Relaxed surfaces of ZrCs2Bi2 (Ibam)

Miller indices refer to the conventional cell with roughly a = 8.4 Å, b = 15.6 Å, c = 7.2 Å. A slab's termination, or an adsorbate's site, needn't be the most stable one. Unless it was free, the lattice is the bulk crystal's, which may come from another functional.

A (010) slab (8 Bi, 8 Cs and 4 Zr atoms), relaxed in r2SCAN:
20
Lattice="7.4913 0 0 0 8.434 0 0 0 29.0975" pbc="T T F"
Cs 3.746 1.409 8.23
Cs 0 7.025 8.23
Bi 0 2.675 8.989
Bi 3.746 5.759 8.989
Zr 1.873 4.217 10.585
Zr 5.618 4.217 10.585
Bi 3.746 2.67 12.165
Bi 0 5.764 12.165
Cs 0 1.295 12.969
Cs 3.746 7.139 12.969
Cs 3.746 2.922 16.128
Cs 0 5.512 16.128
Bi 0 1.547 16.933
Bi 3.746 6.887 16.933
Zr 1.873 0 18.512
Zr 5.618 0 18.512
Bi 3.746 1.542 20.108
Bi 0 6.892 20.108
Cs 0 2.808 20.867
Cs 3.746 5.626 20.867

A (110) slab (8 Bi, 8 Cs and 4 Zr atoms), relaxed in r2SCAN:
20
Lattice="7.4913 0 0 3.7457 8.9892 0 0 0 31.2334" pbc="T T F"
Cs 7.491 0.798 8.419
Bi 3.746 0.772 9.815
Cs 7.491 5.586 10.532
Bi 3.746 6.944 11.255
Zr 1.885 0.051 11.92
Zr 5.606 0.051 11.92
Bi 7.491 2.183 12.481
Cs 3.746 3.554 13.258
Bi 7.491 8.298 14.014
Cs 3.746 8.271 15.583
Cs 7.491 4.675 15.65
Bi 3.746 4.648 17.219
Cs 3.746 0.402 17.976
Bi 7.491 1.773 18.753
Zr 1.885 3.906 19.314
Zr 5.606 3.906 19.314
Bi 7.491 6.002 19.979
Cs 3.746 7.36 20.701
Bi 3.746 3.185 21.418
Cs 7.491 3.158 22.815

A (130) slab (12 Bi, 12 Cs and 6 Zr atoms), relaxed in r2SCAN:
30
Lattice="7.4913 0 0 3.7457 14.9355 0 0 0 32.5012" pbc="T T F"
Cs 7.491 6.611 8.298
Bi 3.746 6.877 9.657
Bi 7.491 9.408 11.279
Cs 3.746 10.842 11.284
Zr 1.875 7.253 11.835
Zr 5.616 7.253 11.835
Cs 3.746 3.519 12.192
Bi 7.491 5.081 12.192
Cs 7.491 13.004 12.869
Bi 3.746 7.687 14.01
Bi 3.746 13.802 14.078
Cs 7.491 8.401 15.403
Bi 3.746 1.456 15.599
Cs 7.491 3.064 15.573
Zr 5.6 14.288 16.251
Zr 9.383 14.288 16.251
Cs 3.746 10.576 16.928
Bi 7.491 12.184 16.903
Cs 3.746 5.239 17.099
Bi 3.746 14.773 18.423
Bi 7.491 5.953 18.492
Cs 3.746 0.637 19.632
Bi 3.746 8.559 20.31
Cs 7.491 10.121 20.309
Zr 1.871 6.387 20.666
Zr 5.621 6.387 20.666
Cs 7.491 2.798 21.217
Bi 3.746 4.232 21.222
Bi 7.491 6.763 22.845
Cs 3.746 7.03 24.203

A (100) slab (12 Bi, 12 Cs and 6 Zr atoms), relaxed in r2SCAN:
30
Lattice="7.4913 0 0 0 15.8774 0 0 0 30.6605" pbc="T T F"
Cs 0 5.617 8.416
Cs 3.746 10.26 8.416
Bi 3.746 6.355 9.58
Bi 0 9.523 9.58
Zr 1.873 7.939 11.136
Zr 5.618 7.939 11.136
Cs 0 2.385 12.51
Cs 3.746 13.493 12.51
Bi 0 6.322 12.645
Bi 3.746 9.555 12.645
Bi 3.746 1.592 13.798
Bi 0 14.285 13.798
Cs 3.746 5.495 13.979
Cs 0 10.383 13.979
Zr 1.873 0 15.33
Zr 5.618 0 15.33
Cs 0 5.495 16.682
Cs 3.746 10.383 16.682
Bi 0 1.592 16.862
Bi 3.746 14.285 16.862
Bi 3.746 6.322 18.016
Bi 0 9.555 18.016
Cs 3.746 2.385 18.151
Cs 0 13.493 18.151
Zr 1.873 7.939 19.524
Zr 5.618 7.939 19.524
Bi 0 6.355 21.08
Bi 3.746 9.523 21.08
Cs 3.746 5.617 22.244
Cs 0 10.26 22.244
